Relaxed structures from a DFT study of Au on Ir's site at the 1/2⟨110⟩ edge dislocation in Ir (Fm-3m)

They can include metastable forms and reference structures, such as a clean host or a free molecule. Learned potentials proposed many of the starting structures, and made any amorphous part.

The defect in the dipole's cell (AuIr743), relaxed in PBEsol with the first 502 atoms held:
744
Lattice="42.242 0 0 0.0701 26.5451 2.3458 0 0 9.383" pbc="T T T"
Ir 19.674 1.133 0.743
Ir 2.668 1.22 0.73
Ir 16.853 1.278 0.72
Ir 5.489 1.352 0.706
Ir 8.315 1.439 0.677
Ir 11.181 1.449 0.669
Ir 14.026 1.4 0.69
Ir 28.224 7.383 0.734
Ir 25.526 7.457 0.736
Ir 22.84 7.565 0.741
Ir 41.702 7.654 0.747
Ir 30.897 0.72 0.81
Ir 33.708 0.748 0.805
Ir 28.086 0.762 0.802
Ir 36.507 0.834 0.788
Ir 25.286 0.861 0.784
Ir 22.484 0.992 0.763
Ir 39.303 0.955 0.769
Ir 42.103 1.085 0.75
Ir 20.177 7.7 0.76
Ir 2.107 7.796 0.775
Ir 17.555 7.863 0.803
Ir 4.707 7.96 0.83
Ir 7.276 8.044 0.896
Ir 9.841 8.022 0.949
Ir 12.414 8.031 0.931
Ir 14.977 8.009 0.867
Ir 6.8 3.602 1.431
Ir 9.733 3.622 1.377
Ir 12.665 3.618 1.392
Ir 26.747 3.003 1.547
Ir 23.969 3.109 1.533
Ir 37.836 3.08 1.538
Ir 21.181 3.238 1.515
Ir 40.616 3.198 1.523
Ir 1.162 3.329 1.503
Ir 18.383 3.382 1.49
Ir 3.962 3.468 1.474
Ir 15.565 3.534 1.456
Ir 24.257 9.728 1.515
Ir 21.604 9.854 1.529
Ir 21.813 16.566 1.547
Ir 29.52 2.937 1.554
Ir 32.292 2.931 1.555
Ir 35.063 2.984 1.55
Ir 18.97 10.005 1.554
Ir 3.313 10.1 1.57
Ir 5.931 10.223 1.606
Ir 13.737 10.248 1.623
Ir 16.351 10.158 1.589
Ir 8.541 10.271 1.633
Ir 11.137 10.272 1.638
Ir 19.172 16.71 1.567
Ir 16.514 16.827 1.579
Ir 5.818 16.881 1.584
Ir 8.494 16.936 1.588
Ir 11.169 16.945 1.59
Ir 13.844 16.908 1.586
Ir 8.284 5.759 2.011
Ir 11.192 5.761 1.983
Ir 14.15 5.728 2.069
Ir 17.116 5.632 2.23
Ir 5.264 5.703 2.182
Ir 30.916 5.138 2.314
Ir 25.435 5.249 2.306
Ir 28.178 5.171 2.312
Ir 33.652 5.159 2.313
Ir 36.393 5.227 2.308
Ir 39.138 5.327 2.3
Ir 22.684 5.359 2.296
Ir 41.892 5.447 2.288
Ir 19.923 5.49 2.277
Ir 2.424 5.579 2.26
Ir 22.99 12.017 2.301
Ir 20.355 12.164 2.323
Ir 23.235 18.714 2.306
Ir 20.597 18.867 2.339
Ir 21.048 25.434 2.341
Ir 40.864 25.39 2.347
Ir 1.424 25.523 2.329
Ir 4.221 25.648 2.309
Ir 18.241 25.573 2.321
Ir 7.017 25.749 2.291
Ir 15.44 25.696 2.301
Ir 9.823 25.798 2.282
Ir 12.638 25.779 2.285
Ir 17.726 12.317 2.352
Ir 4.569 12.395 2.368
Ir 15.094 12.433 2.383
Ir 7.204 12.476 2.398
Ir 9.835 12.503 2.415
Ir 12.462 12.49 2.409
Ir 17.926 18.993 2.353
Ir 4.428 19.056 2.357
Ir 7.128 19.131 2.358
Ir 15.235 19.091 2.356
Ir 9.832 19.166 2.358
Ir 12.534 19.152 2.358
Ir 26.69 25.154 2.39
Ir 23.864 25.29 2.364
Ir 6.901 1.404 3.036
Ir 12.611 1.437 3.022
Ir 9.741 1.451 3.015
Ir 26.686 0.806 3.139
Ir 35.109 0.785 3.143
Ir 23.885 0.924 3.119
Ir 37.904 0.892 3.124
Ir 40.702 1.019 3.105
Ir 21.08 1.062 3.099
Ir 1.263 1.153 3.086
Ir 18.266 1.205 3.077
Ir 4.078 1.289 3.065
Ir 15.44 1.345 3.052
Ir 26.874 7.415 3.08
Ir 24.181 7.507 3.083
Ir 21.505 7.63 3.094
Ir 0.788 7.722 3.104
Ir 18.86 7.777 3.123
Ir 3.413 7.877 3.145
Ir 21.742 14.33 3.109
Ir 19.109 14.479 3.132
Ir 16.465 14.604 3.149
Ir 19.435 21.139 3.143
Ir 2.979 21.211 3.135
Ir 5.723 21.307 3.128
Ir 13.938 21.339 3.125
Ir 16.682 21.254 3.132
Ir 8.463 21.368 3.123
Ir 11.2 21.38 3.123
Ir 29.49 0.733 3.153
Ir 32.305 0.725 3.155
Ir 16.264 7.949 3.179
Ir 5.994 8.019 3.209
Ir 13.695 8.034 3.247
Ir 5.849 14.661 3.157
Ir 8.505 14.715 3.168
Ir 11.159 14.723 3.171
Ir 13.813 14.687 3.163
Ir 25.017 20.865 3.222
Ir 22.2 21.005 3.166
Ir 8.557 8.041 3.273
Ir 11.129 8.018 3.297
Ir 8.262 3.624 3.741
Ir 11.193 3.619 3.722
Ir 19.783 3.308 3.849
Ir 2.56 3.398 3.836
Ir 5.374 3.54 3.803
Ir 16.979 3.456 3.82
Ir 14.134 3.597 3.773
Ir 30.906 2.926 3.9
Ir 28.134 2.964 3.897
Ir 33.677 2.951 3.899
Ir 36.449 3.028 3.89
Ir 25.36 3.052 3.886
Ir 39.225 3.137 3.877
Ir 22.576 3.172 3.871
Ir 42.009 3.262 3.859
Ir 25.59 9.676 3.856
Ir 22.928 9.787 3.867
Ir 20.285 9.927 3.886
Ir 2.001 10.024 3.9
Ir 17.659 10.085 3.916
Ir 4.623 10.17 3.934
Ir 23.126 16.487 3.878
Ir 20.495 16.641 3.904
Ir 4.482 16.838 3.927
Ir 17.845 16.773 3.92
Ir 7.156 16.914 3.933
Ir 9.832 16.946 3.935
Ir 12.507 16.933 3.934
Ir 15.18 16.873 3.929
Ir 1.507 23.342 3.911
Ir 20.944 23.258 3.926
Ir 18.154 23.39 3.906
Ir 4.286 23.459 3.897
Ir 7.058 23.548 3.886
Ir 15.374 23.501 3.892
Ir 9.83 23.593 3.882
Ir 12.601 23.575 3.884
Ir 15.043 10.213 3.953
Ir 7.238 10.257 3.968
Ir 9.84 10.274 3.984
Ir 12.435 10.265 3.979
Ir 23.743 23.113 3.952
Ir 9.744 5.763 4.33
Ir 6.777 5.737 4.43
Ir 12.648 5.752 4.35
Ir 15.676 5.691 4.517
Ir 24.061 5.301 4.647
Ir 37.765 5.274 4.65
Ir 21.305 5.423 4.634
Ir 40.514 5.385 4.641
Ir 1.031 5.513 4.623
Ir 3.833 5.646 4.58
Ir 18.526 5.561 4.604
Ir 24.311 11.953 4.638
Ir 5.619 25.703 4.646
Ir 14.04 25.745 4.637
Ir 8.418 25.781 4.63
Ir 11.232 25.798 4.628
Ir 29.547 5.148 4.66
Ir 32.284 5.142 4.66
Ir 26.807 5.205 4.655
Ir 35.022 5.188 4.657
Ir 21.671 12.089 4.657
Ir 19.04 12.241 4.683
Ir 3.253 12.332 4.699
Ir 5.886 12.443 4.729
Ir 16.41 12.382 4.713
Ir 13.778 12.468 4.744
Ir 21.922 18.794 4.672
Ir 19.265 18.933 4.693
Ir 16.582 19.046 4.701
Ir 5.777 19.098 4.703
Ir 13.885 19.127 4.703
Ir 8.48 19.154 4.704
Ir 11.183 19.165 4.704
Ir 25.277 25.217 4.721
Ir 22.454 25.363 4.698
Ir 19.644 25.504 4.677
Ir 42.266 25.457 4.684
Ir 2.823 25.587 4.665
Ir 16.84 25.638 4.656
Ir 8.52 12.495 4.755
Ir 11.148 12.501 4.761
Ir 28.104 25.104 4.752
Ir 19.675 1.132 5.434
Ir 42.103 1.085 5.442
Ir 2.668 1.22 5.422
Ir 16.853 1.279 5.411
Ir 5.489 1.353 5.398
Ir 8.315 1.439 5.369
Ir 11.181 1.449 5.36
Ir 14.027 1.4 5.381
Ir 28.224 7.383 5.425
Ir 25.526 7.457 5.427
Ir 22.84 7.565 5.433
Ir 41.702 7.653 5.439
Ir 23.057 14.252 5.441
Ir 30.897 0.719 5.501
Ir 33.708 0.748 5.496
Ir 28.086 0.762 5.494
Ir 36.507 0.834 5.479
Ir 25.286 0.861 5.475
Ir 22.484 0.992 5.455
Ir 39.303 0.955 5.46
Ir 20.177 7.7 5.451
Ir 2.107 7.796 5.467
Ir 17.555 7.863 5.494
Ir 4.706 7.96 5.521
Ir 20.427 14.406 5.467
Ir 17.789 14.546 5.487
Ir 4.521 14.617 5.497
Ir 7.177 14.694 5.509
Ir 9.832 14.725 5.517
Ir 12.485 14.711 5.514
Ir 15.139 14.652 5.502
Ir 23.603 20.935 5.532
Ir 20.814 21.075 5.497
Ir 18.057 21.2 5.483
Ir 4.352 21.263 5.477
Ir 7.094 21.343 5.471
Ir 15.309 21.3 5.474
Ir 9.832 21.38 5.468
Ir 12.568 21.366 5.469
Ir 7.276 8.044 5.588
Ir 9.841 8.022 5.641
Ir 12.414 8.031 5.622
Ir 14.977 8.009 5.559
Ir 15.564 3.534 6.148
Ir 6.8 3.602 6.122
Ir 9.733 3.622 6.068
Ir 12.665 3.618 6.084
Ir 29.52 2.937 6.245
Ir 32.292 2.931 6.246
Ir 26.747 3.003 6.238
Ir 35.063 2.984 6.241
Ir 23.969 3.109 6.225
Ir 37.836 3.08 6.229
Ir 21.181 3.238 6.207
Ir 40.616 3.198 6.214
Ir 1.162 3.329 6.194
Ir 18.384 3.381 6.181
Ir 3.962 3.468 6.166
Ir 24.257 9.728 6.206
Ir 21.604 9.854 6.221
Ir 18.97 10.005 6.245
Ir 21.813 16.566 6.238
Ir 2.897 23.403 6.249
Ir 16.763 23.449 6.244
Ir 5.673 23.508 6.236
Ir 13.988 23.544 6.232
Ir 8.444 23.577 6.229
Ir 11.215 23.592 6.228
Ir 3.313 10.1 6.262
Ir 5.931 10.223 6.298
Ir 13.737 10.248 6.314
Ir 16.351 10.158 6.28
Ir 8.541 10.271 6.324
Ir 11.137 10.272 6.33
Ir 19.172 16.71 6.259
Ir 16.514 16.827 6.271
Ir 5.818 16.881 6.276
Ir 8.494 16.936 6.28
Ir 11.169 16.945 6.281
Ir 13.844 16.908 6.277
Ir 25.15 23.037 6.315
Ir 22.343 23.187 6.283
Ir 19.548 23.326 6.261
Ir 8.284 5.759 6.702
Ir 11.192 5.761 6.675
Ir 14.15 5.728 6.76
Ir 17.116 5.632 6.922
Ir 5.264 5.703 6.873
Ir 30.916 5.138 7.006
Ir 25.435 5.249 6.998
Ir 28.178 5.17 7.004
Ir 33.652 5.159 7.005
Ir 36.393 5.227 7
Ir 39.138 5.327 6.992
Ir 22.684 5.359 6.987
Ir 41.892 5.447 6.98
Ir 19.923 5.49 6.968
Ir 2.424 5.579 6.952
Ir 22.99 12.017 6.993
Ir 20.355 12.164 7.015
Ir 17.726 12.317 7.043
Ir 23.235 18.714 6.997
Ir 20.597 18.867 7.031
Ir 17.926 18.993 7.044
Ir 4.428 19.056 7.048
Ir 7.128 19.131 7.049
Ir 15.235 19.091 7.048
Ir 9.832 19.166 7.05
Ir 12.534 19.152 7.049
Ir 21.048 25.434 7.033
Ir 40.864 25.39 7.039
Ir 1.424 25.523 7.02
Ir 4.221 25.648 7.001
Ir 18.241 25.573 7.013
Ir 7.017 25.749 6.983
Ir 15.441 25.696 6.992
Ir 9.823 25.798 6.973
Ir 12.638 25.779 6.977
Ir 4.569 12.395 7.059
Ir 15.094 12.433 7.075
Ir 7.204 12.476 7.089
Ir 9.835 12.503 7.106
Ir 12.462 12.49 7.101
Ir 26.691 25.154 7.082
Ir 23.864 25.29 7.055
Ir 15.44 1.345 7.743
Ir 6.901 1.405 7.728
Ir 12.611 1.437 7.714
Ir 9.741 1.451 7.706
Ir 29.49 0.733 7.845
Ir 32.305 0.726 7.846
Ir 26.686 0.806 7.831
Ir 35.109 0.785 7.834
Ir 23.885 0.924 7.811
Ir 37.904 0.892 7.816
Ir 40.702 1.019 7.797
Ir 21.08 1.062 7.791
Ir 1.264 1.153 7.778
Ir 18.266 1.205 7.769
Ir 4.078 1.289 7.756
Ir 26.874 7.415 7.772
Ir 24.181 7.507 7.775
Ir 21.505 7.63 7.786
Ir 0.788 7.722 7.796
Ir 18.86 7.777 7.815
Ir 3.413 7.877 7.837
Ir 21.742 14.33 7.801
Ir 19.109 14.479 7.824
Ir 16.465 14.604 7.841
Ir 5.849 14.661 7.849
Ir 19.435 21.139 7.835
Ir 2.979 21.211 7.827
Ir 5.723 21.307 7.819
Ir 13.938 21.339 7.817
Ir 16.682 21.254 7.824
Ir 8.463 21.368 7.815
Ir 11.2 21.38 7.814
Ir 16.264 7.949 7.87
Ir 5.994 8.019 7.9
Ir 13.695 8.034 7.938
Ir 8.505 14.715 7.86
Ir 11.159 14.723 7.863
Ir 13.813 14.687 7.855
Ir 25.017 20.865 7.913
Ir 22.2 21.005 7.857
Ir 8.558 8.041 7.964
Ir 11.129 8.018 7.988
Ir 8.262 3.625 8.433
Ir 11.194 3.619 8.413
Ir 19.783 3.308 8.541
Ir 2.56 3.398 8.527
Ir 5.374 3.54 8.494
Ir 16.979 3.456 8.511
Ir 14.134 3.597 8.465
Ir 25.59 9.676 8.547
Ir 30.906 2.926 8.592
Ir 28.134 2.964 8.589
Ir 33.677 2.951 8.591
Ir 36.449 3.028 8.582
Ir 25.359 3.052 8.578
Ir 39.225 3.137 8.568
Ir 22.576 3.172 8.562
Ir 42.009 3.262 8.551
Ir 22.928 9.787 8.558
Ir 20.285 9.927 8.577
Ir 2.001 10.024 8.591
Ir 17.659 10.085 8.608
Ir 4.623 10.17 8.625
Ir 15.043 10.213 8.644
Ir 23.126 16.487 8.569
Ir 20.495 16.641 8.596
Ir 4.482 16.838 8.619
Ir 17.845 16.773 8.612
Ir 7.156 16.914 8.624
Ir 9.832 16.946 8.627
Ir 12.507 16.933 8.625
Ir 15.18 16.873 8.62
Ir 23.743 23.113 8.644
Ir 1.507 23.342 8.603
Ir 20.944 23.258 8.617
Ir 18.154 23.39 8.598
Ir 4.286 23.459 8.588
Ir 7.058 23.548 8.577
Ir 15.374 23.501 8.583
Ir 9.83 23.593 8.574
Ir 12.601 23.575 8.575
Ir 7.238 10.257 8.659
Ir 9.84 10.274 8.675
Ir 12.435 10.265 8.671
Ir 9.744 5.764 9.022
Ir 12.648 5.752 9.041
Ir 6.776 5.737 9.122
Ir 15.676 5.691 9.209
Ir 26.807 5.205 9.347
Ir 35.022 5.188 9.348
Ir 24.061 5.301 9.339
Ir 37.765 5.274 9.342
Ir 21.305 5.423 9.326
Ir 40.515 5.385 9.332
Ir 1.031 5.513 9.315
Ir 3.833 5.646 9.271
Ir 18.526 5.561 9.295
Ir 24.311 11.953 9.33
Ir 21.671 12.089 9.349
Ir 16.84 25.638 9.348
Ir 5.619 25.703 9.337
Ir 14.04 25.745 9.329
Ir 8.418 25.781 9.322
Ir 11.232 25.798 9.319
Ir 29.547 5.148 9.351
Ir 32.284 5.142 9.352
Ir 19.04 12.241 9.374
Ir 3.253 12.332 9.39
Ir 5.886 12.443 9.421
Ir 16.41 12.382 9.404
Ir 8.52 12.495 9.446
Ir 13.777 12.468 9.436
Ir 21.922 18.794 9.363
Ir 19.265 18.933 9.385
Ir 16.582 19.046 9.392
Ir 5.777 19.098 9.395
Ir 13.885 19.127 9.395
Ir 8.48 19.154 9.395
Ir 11.183 19.165 9.395
Ir 28.104 25.105 9.444
Ir 25.277 25.217 9.413
Ir 22.454 25.363 9.389
Ir 19.644 25.504 9.369
Ir 42.266 25.457 9.375
Ir 2.823 25.587 9.356
Ir 11.148 12.501 9.452
Ir 23.057 14.252 10.132
Ir 20.427 14.406 10.159
Ir 17.789 14.546 10.179
Ir 4.521 14.617 10.188
Ir 7.177 14.694 10.201
Ir 9.832 14.725 10.209
Ir 12.485 14.711 10.206
Ir 15.139 14.652 10.194
Ir 23.603 20.935 10.224
Ir 20.814 21.075 10.189
Ir 18.057 21.2 10.175
Ir 4.352 21.263 10.168
Ir 7.094 21.343 10.162
Ir 15.309 21.3 10.166
Ir 9.832 21.38 10.16
Ir 12.568 21.366 10.161
Ir 2.897 23.403 10.941
Ir 16.763 23.449 10.936
Ir 5.673 23.508 10.928
Ir 13.988 23.544 10.924
Ir 8.444 23.577 10.92
Ir 11.215 23.592 10.92
Ir 25.15 23.037 11.006
Ir 22.343 23.187 10.975
Ir 19.548 23.326 10.952
Ir 30.925 7.352 0.733
Ir 33.629 7.37 0.734
Ir 36.332 7.433 0.734
Ir 39.027 7.531 0.736
Ir 26.924 9.634 1.507
Ir 29.597 9.581 1.503
Ir 32.272 9.572 1.502
Ir 34.949 9.611 1.505
Ir 37.623 9.692 1.511
Ir 40.284 9.812 1.523
Ir 0.686 9.95 1.541
Ir 27.055 16.293 1.477
Ir 29.657 16.253 1.456
Ir 32.23 16.251 1.454
Au 34.864 16.264 1.474
Ir 24.434 16.409 1.514
Ir 37.504 16.378 1.514
Ir 40.1 16.52 1.541
Ir 0.491 16.663 1.564
Ir 3.152 16.787 1.577
Ir 30.958 18.5 2.135
Ir 25.824 18.546 2.245
Ir 28.389 18.486 2.178
Ir 33.535 18.547 2.157
Ir 36.098 18.556 2.248
Ir 28.289 11.823 2.272
Ir 30.942 11.795 2.267
Ir 33.595 11.802 2.272
Ir 25.635 11.898 2.285
Ir 36.255 11.861 2.284
Ir 38.905 11.978 2.298
Ir 41.545 12.114 2.316
Ir 1.937 12.261 2.339
Ir 38.687 18.67 2.296
Ir 41.317 18.822 2.337
Ir 1.739 18.949 2.352
Ir 29.52 25.08 2.417
Ir 32.39 25.075 2.422
Ir 35.23 25.131 2.394
Ir 38.051 25.253 2.368
Ir 29.636 14.025 3.026
Ir 32.268 14.026 3.019
Ir 27.004 14.073 3.048
Ir 29.575 7.362 3.079
Ir 32.277 7.356 3.079
Ir 34.981 7.397 3.08
Ir 37.681 7.479 3.081
Ir 40.367 7.589 3.086
Ir 34.896 14.007 3.074
Ir 37.525 14.146 3.07
Ir 24.372 14.179 3.079
Ir 40.163 14.282 3.102
Ir 0.555 14.429 3.126
Ir 3.197 14.561 3.143
Ir 0.227 21.094 3.146
Ir 36.896 20.836 3.226
Ir 39.704 20.965 3.172
Ir 28.019 20.782 3.397
Ir 33.843 20.789 3.429
Ir 30.945 20.757 3.453
Ir 30.935 9.573 3.847
Ir 33.61 9.585 3.85
Ir 33.546 16.246 3.842
Ir 25.744 16.341 3.841
Ir 28.355 16.265 3.811
Ir 30.957 16.25 3.801
Ir 28.261 9.602 3.85
Ir 36.287 9.646 3.855
Ir 38.955 9.751 3.862
Ir 41.608 9.878 3.876
Ir 36.179 16.31 3.873
Ir 38.787 16.446 3.876
Ir 41.417 16.594 3.901
Ir 1.82 16.728 3.917
Ir 40.963 23.215 3.93
Ir 35.342 22.933 3.993
Ir 26.569 22.961 3.989
Ir 38.163 23.075 3.957
Ir 29.489 22.904 4.053
Ir 32.391 22.908 4.061
Ir 29.672 18.496 4.494
Ir 32.246 18.494 4.484
Ir 34.809 18.482 4.538
Ir 29.615 11.803 4.614
Ir 32.268 11.795 4.613
Ir 34.925 11.828 4.624
Ir 26.962 11.855 4.624
Ir 37.581 11.918 4.636
Ir 27.109 18.499 4.557
Ir 24.535 18.625 4.624
Ir 37.386 18.591 4.609
Ir 40.226 12.043 4.652
Ir 0.621 12.187 4.672
Ir 39.994 18.75 4.667
Ir 0.403 18.889 4.692
Ir 3.082 19.006 4.701
Ir 36.641 25.187 4.726
Ir 39.463 25.325 4.704
Ir 30.953 25.076 4.772
Ir 33.819 25.091 4.753
Ir 30.926 7.353 5.425
Ir 33.63 7.371 5.426
Ir 36.332 7.434 5.427
Ir 39.026 7.532 5.428
Ir 28.32 14.042 5.38
Ir 30.948 14.016 5.367
Ir 33.577 14.026 5.383
Ir 25.687 14.118 5.409
Ir 36.214 14.087 5.409
Ir 38.848 14.208 5.433
Ir 41.479 14.356 5.46
Ir 1.875 14.497 5.481
Ir 38.298 20.898 5.54
Ir 41.091 21.03 5.5
Ir 1.604 21.155 5.486
Ir 26.487 20.815 5.643
Ir 35.392 20.795 5.666
Ir 29.499 20.763 5.789
Ir 32.381 20.761 5.792
Ir 32.252 16.246 6.146
Ir 29.655 16.252 6.146
Ir 26.924 9.633 6.199
Ir 29.597 9.581 6.194
Ir 32.272 9.574 6.194
Ir 34.949 9.618 6.194
Ir 37.622 9.696 6.203
Ir 40.283 9.811 6.214
Ir 0.686 9.95 6.232
Ir 27.052 16.293 6.169
Ir 34.859 16.274 6.166
Ir 24.436 16.408 6.206
Ir 37.477 16.37 6.2
Ir 40.101 16.52 6.234
Ir 0.493 16.663 6.255
Ir 3.149 16.787 6.269
Ir 36.757 23.004 6.319
Ir 39.566 23.146 6.287
Ir 0.115 23.28 6.266
Ir 28.011 22.912 6.366
Ir 30.945 22.906 6.411
Ir 33.884 22.9 6.372
Ir 30.959 18.506 6.825
Ir 25.824 18.547 6.937
Ir 28.39 18.483 6.87
Ir 33.53 18.487 6.86
Ir 36.101 18.519 6.918
Ir 28.288 11.823 6.964
Ir 30.941 11.793 6.956
Ir 33.595 11.808 6.963
Ir 25.635 11.898 6.976
Ir 36.253 11.868 6.975
Ir 38.905 11.978 6.987
Ir 41.545 12.113 7.007
Ir 1.937 12.261 7.031
Ir 38.683 18.672 6.99
Ir 41.315 18.822 7.028
Ir 1.74 18.95 7.044
Ir 29.519 25.08 7.11
Ir 32.395 25.073 7.11
Ir 35.228 25.131 7.087
Ir 38.052 25.254 7.058
Ir 29.634 14.024 7.717
Ir 32.26 14.02 7.718
Ir 27.003 14.073 7.739
Ir 34.895 14.054 7.743
Ir 29.574 7.361 7.77
Ir 32.277 7.356 7.77
Ir 34.981 7.396 7.772
Ir 37.682 7.479 7.772
Ir 40.368 7.588 7.777
Ir 37.532 14.143 7.768
Ir 24.371 14.179 7.771
Ir 40.164 14.282 7.795
Ir 0.556 14.429 7.817
Ir 3.197 14.561 7.835
Ir 0.227 21.095 7.837
Ir 36.876 20.832 7.927
Ir 39.702 20.963 7.86
Ir 28.015 20.781 8.085
Ir 30.943 20.76 8.147
Ir 33.865 20.78 8.093
Ir 28.261 9.601 8.542
Ir 30.937 9.576 8.54
Ir 33.611 9.584 8.54
Ir 36.287 9.645 8.544
Ir 30.953 16.249 8.485
Ir 25.744 16.341 8.533
Ir 28.354 16.264 8.5
Ir 33.543 16.262 8.467
Ir 36.175 16.32 8.493
Ir 38.953 9.755 8.554
Ir 41.608 9.878 8.567
Ir 38.785 16.443 8.56
Ir 41.417 16.594 8.59
Ir 1.82 16.728 8.609
Ir 38.166 23.074 8.647
Ir 40.963 23.214 8.621
Ir 29.481 22.903 8.744
Ir 32.411 22.9 8.745
Ir 35.338 22.939 8.687
Ir 26.57 22.962 8.68
Ir 27.108 18.499 9.248
Ir 29.672 18.497 9.185
Ir 32.248 18.483 9.191
Ir 34.807 18.536 9.204
Ir 29.615 11.804 9.305
Ir 32.268 11.794 9.304
Ir 34.925 11.824 9.311
Ir 26.962 11.855 9.315
Ir 37.58 11.919 9.326
Ir 40.227 12.044 9.343
Ir 24.535 18.626 9.316
Ir 37.383 18.575 9.311
Ir 0.62 12.187 9.363
Ir 39.993 18.75 9.357
Ir 0.403 18.888 9.382
Ir 3.082 19.006 9.393
Ir 33.814 25.091 9.448
Ir 36.642 25.188 9.416
Ir 39.46 25.323 9.394
Ir 30.957 25.072 9.459
Ir 28.318 14.042 10.071
Ir 30.947 14.021 10.06
Ir 33.566 13.993 10.06
Ir 36.224 14.05 10.089
Ir 25.687 14.119 10.102
Ir 38.847 14.213 10.128
Ir 41.481 14.356 10.152
Ir 1.875 14.498 10.173
Ir 38.302 20.894 10.226
Ir 41.09 21.03 10.192
Ir 1.604 21.155 10.177
Ir 26.489 20.815 10.336
Ir 35.358 20.805 10.377
Ir 29.495 20.764 10.48
Ir 32.383 20.767 10.474
Ir 36.761 23.003 11.006
Ir 39.566 23.145 10.978
Ir 0.115 23.28 10.957
Ir 28.011 22.913 11.06
Ir 30.945 22.906 11.097
Ir 33.872 22.91 11.073
